Relaxed structures: Si0.40625Ge0.59375/Si0.5625Ge0.4375 on Ge(001)

Each layer is strained to the substrate's lattice, and an alloy is one quasirandom cell.

A superlattice of the two layers (Ge48Si48), relaxed in r2SCAN:
96
Lattice="7.9903 0 0 0 7.9903 0 0 0 32.73" pbc="T T T"
Si 4.004 3.97 0.638
Ge 7.98 4 0.622
Si 3.974 0.025 0.675
Si 0.021 7.986 0.661
Si 1.997 0.003 1.989
Ge 5.993 0.018 2.023
Ge 2.023 3.992 2.003
Ge 5.966 3.975 2.038
Ge 1.994 1.963 3.385
Si 5.995 1.993 3.405
Ge 2.028 6.027 3.388
Ge 5.964 5.995 3.442
Ge 4.02 1.984 4.773
Ge 7.964 1.988 4.789
Ge 0.018 5.999 4.806
Si 3.978 6.003 4.798
Ge 7.987 0.001 6.235
Ge 0.028 3.99 6.206
Ge 3.965 4.016 6.16
Ge 3.997 7.965 6.191
Si 2.015 0.025 7.569
Si 2.011 3.969 7.571
Ge 5.978 4.027 7.578
Si 5.974 7.96 7.576
Si 2.034 1.994 8.902
Ge 5.957 1.965 8.931
Ge 2.029 5.995 8.908
Si 5.96 6.026 8.939
Ge 0.036 1.966 10.274
Si 3.961 1.992 10.294
Si 4.015 5.999 10.3
Ge 7.966 6.026 10.282
Si 3.968 0.004 11.617
Si 3.998 3.992 11.602
Si 0.027 0.001 11.67
Ge 7.986 3.995 11.657
Ge 5.977 0.032 12.987
Ge 2.04 4.009 13.008
Ge 5.948 3.964 13.029
Si 2.012 7.981 12.969
Ge 2.013 1.956 14.358
Si 5.978 1.984 14.398
Ge 2.037 6.039 14.398
Ge 5.955 6.007 14.404
Ge 4.013 1.958 15.786
Ge 7.973 1.962 15.751
Si 3.997 6.033 15.801
Ge 7.989 6.026 15.779
Ge 0.023 3.987 17.148
Ge 3.973 4.023 17.143
Si 7.983 0.005 17.163
Si 4.003 7.965 17.17
Si 5.997 0 18.494
Si 1.996 4.015 18.519
Si 1.994 7.968 18.464
Ge 5.994 3.992 18.552
Ge 2.002 1.98 19.841
Si 1.971 6.008 19.818
Si 6.019 6.037 19.848
Si 5.99 1.95 19.872
Si 4.013 1.957 21.2
Si 7.974 1.959 21.19
Si 0.003 6.031 21.166
Ge 3.992 6.031 21.174
Ge 4.005 3.97 22.536
Ge 7.982 4.001 22.501
Si 0.023 7.985 22.528
Si 3.974 0.021 22.561
Ge 6.002 0.004 23.9
Ge 1.988 4.014 23.925
Si 1.99 7.974 23.87
Ge 6.004 3.99 23.958
Si 1.996 6.039 25.244
Ge 1.966 1.951 25.275
Si 6.024 1.979 25.305
Si 5.995 6.01 25.273
Ge 0.003 6.035 26.619
Ge 3.992 6.035 26.618
Ge 4.015 1.961 26.652
Si 7.973 1.958 26.653
Si 7.984 0.021 28.021
Ge 0.023 3.974 27.985
Ge 3.972 4.008 28.017
Si 4.001 7.983 28.04
Si 1.994 7.972 29.328
Si 5.996 0.002 29.356
Si 1.987 4.015 29.374
Ge 6.003 3.994 29.405
Ge 1.999 1.986 30.702
Si 5.991 1.955 30.729
Si 1.97 6.006 30.677
Si 6.02 6.035 30.706
Si 7.971 1.958 32.048
Si 0.003 6.033 32.025
Ge 3.992 6.007 32.039
Si 4.015 1.984 32.062
